Relaxed structures from a DFT study of the Al vacancy on Al/Au-terminated fluorite AuAl2(110)

They can include metastable forms and reference structures, such as a clean host or a free molecule. Learned potentials proposed many of the starting structures, and made any amorphous part.

A slab (Al39Au20), relaxed in r2SCAN with the first 24 atoms held:
59
Lattice="8.5024 -6.0121 0 8.5024 6.0121 0 0 0 24" pbc="T T F"
Al 6.377 -4.509 6.5
Al 2.126 -1.503 6.5
Al 6.377 -1.503 6.5
Al 10.628 -1.503 6.5
Au 0 0 6.5
Au 4.251 0 6.5
Au 8.502 0 6.5
Au 12.754 0 6.5
Al 2.126 1.503 6.5
Al 6.377 1.503 6.5
Al 10.628 1.503 6.5
Al 6.377 4.509 6.5
Al 8.502 -4.509 8.626
Au 6.377 -3.006 8.626
Au 10.628 -3.006 8.626
Al 4.251 -1.503 8.626
Al 8.502 -1.503 8.626
Al 12.754 -1.503 8.626
Al 4.251 1.503 8.626
Al 8.502 1.503 8.626
Al 12.754 1.503 8.626
Au 6.377 3.006 8.626
Au 10.628 3.006 8.626
Al 8.502 4.509 8.626
Au 8.499 -5.995 10.744
Al 2.125 -1.472 10.712
Al 6.381 -1.473 10.719
Al 10.628 -1.484 10.743
Al 14.875 -1.473 10.719
Au 4.253 0.017 10.744
Au 8.501 -0.003 10.736
Au 12.754 -0.003 10.735
Al 6.375 1.489 10.742
Al 10.627 1.481 10.735
Al 14.88 1.489 10.742
Al 2.125 1.493 10.765
Au 6.365 -2.983 12.825
Al 4.232 -1.527 12.815
Al 8.497 -1.527 12.848
Al 12.758 -1.527 12.848
Al 8.512 1.533 12.836
Al 12.742 1.533 12.835
Au 6.387 3.029 12.825
Au 10.627 3.019 12.809
Al 8.52 4.485 12.815
Al 8.531 -4.492 12.903
Au 10.627 -3.008 12.86
Al 4.222 1.52 12.903
Al 10.627 -1.335 14.791
Al 6.368 -4.503 14.941
Au 4.31 -0.101 14.909
Au 8.489 0.04 14.917
Au 12.765 0.04 14.917
Al 6.383 1.51 14.942
Au 8.441 5.911 14.909
Al 2.125 -1.496 14.998
Al 6.44 -1.543 15.01
Al 14.813 -1.544 15.01
Al 10.627 1.572 14.988

A slab (Al39Au20), relaxed in r2SCAN with the first 24 atoms held:
59
Lattice="8.5024 -6.0121 0 8.5024 6.0121 0 0 0 24" pbc="T T F"
Al 6.377 -4.509 6.5
Al 2.126 -1.503 6.5
Al 6.377 -1.503 6.5
Al 10.628 -1.503 6.5
Au 0 0 6.5
Au 4.251 0 6.5
Au 8.502 0 6.5
Au 12.754 0 6.5
Al 2.126 1.503 6.5
Al 6.377 1.503 6.5
Al 10.628 1.503 6.5
Al 6.377 4.509 6.5
Al 8.502 -4.509 8.626
Au 6.377 -3.006 8.626
Au 10.628 -3.006 8.626
Al 4.251 -1.503 8.626
Al 8.502 -1.503 8.626
Al 12.754 -1.503 8.626
Al 4.251 1.503 8.626
Al 8.502 1.503 8.626
Al 12.754 1.503 8.626
Au 6.377 3.006 8.626
Au 10.628 3.006 8.626
Al 8.502 4.509 8.626
Al 6.375 -1.488 10.741
Al 10.628 -1.481 10.735
Al 14.88 -1.488 10.741
Au 4.254 -0.016 10.744
Au 8.502 0.003 10.735
Au 12.754 0.003 10.735
Al 2.125 1.473 10.712
Al 6.381 1.473 10.719
Al 10.628 1.485 10.743
Al 14.874 1.473 10.719
Au 8.499 5.996 10.744
Al 2.126 -1.492 10.766
Al 8.519 -4.485 12.815
Au 6.387 -3.027 12.825
Au 10.628 -3.02 12.809
Al 8.513 -1.533 12.835
Al 12.743 -1.533 12.835
Al 4.234 1.527 12.814
Al 8.498 1.528 12.847
Al 12.758 1.528 12.847
Au 6.367 2.985 12.824
Al 4.222 -1.518 12.904
Au 10.628 3.009 12.86
Al 8.532 4.494 12.904
Al 10.628 1.338 14.792
Au 8.437 -5.907 14.911
Al 6.386 -1.51 14.943
Au 8.492 -0.039 14.918
Au 12.764 -0.04 14.918
Au 4.316 0.105 14.911
Al 6.368 4.502 14.943
Al 10.628 -1.573 14.986
Al 2.125 1.493 14.996
Al 6.447 1.547 15.011
Al 14.809 1.547 15.011

A slab (Al39Au20), relaxed in r2SCAN with the first 24 atoms held:
59
Lattice="8.5024 -6.0121 0 8.5024 6.0121 0 0 0 24" pbc="T T F"
Al 6.377 -4.509 6.5
Al 2.126 -1.503 6.5
Al 6.377 -1.503 6.5
Al 10.628 -1.503 6.5
Au 0 0 6.5
Au 4.251 0 6.5
Au 8.502 0 6.5
Au 12.754 0 6.5
Al 2.126 1.503 6.5
Al 6.377 1.503 6.5
Al 10.628 1.503 6.5
Al 6.377 4.509 6.5
Al 8.502 -4.509 8.626
Au 6.377 -3.006 8.626
Au 10.628 -3.006 8.626
Al 4.251 -1.503 8.626
Al 8.502 -1.503 8.626
Al 12.754 -1.503 8.626
Al 4.251 1.503 8.626
Al 8.502 1.503 8.626
Al 12.754 1.503 8.626
Au 6.377 3.006 8.626
Au 10.628 3.006 8.626
Al 8.502 4.509 8.626
Al 2.136 -1.498 10.747
Al 10.629 -1.491 10.745
Al 14.866 -1.491 10.739
Au 8.501 0.02 10.705
Al 6.367 1.496 10.743
Al 10.639 1.496 10.744
Al 14.878 1.49 10.745
Au 8.504 5.992 10.703
Al 6.371 -1.485 10.751
Au 4.252 -0.001 10.754
Au 12.752 0.001 10.752
Al 2.133 1.482 10.75
Al 8.529 -4.545 12.744
Al 8.477 -1.471 12.744
Al 8.494 1.513 12.844
Al 8.505 4.504 12.845
Au 6.403 -2.992 12.882
Au 10.602 -3.026 12.879
Al 4.281 -1.531 12.866
Al 12.741 -1.545 12.857
Al 4.228 1.532 12.866
Al 12.764 1.544 12.858
Au 6.385 3.014 12.852
Au 10.619 3.004 12.866
Au 8.499 -5.964 14.912
Al 2.105 -1.412 14.942
Al 10.672 -1.428 14.9
Au 4.275 0.004 14.873
Au 8.492 -0.048 14.91
Au 12.747 -0.006 14.94
Al 14.822 1.414 14.9
Al 8.494 -3.008 15.034
Al 6.415 1.467 14.969
Al 10.619 1.487 14.965
Al 6.375 4.504 14.981
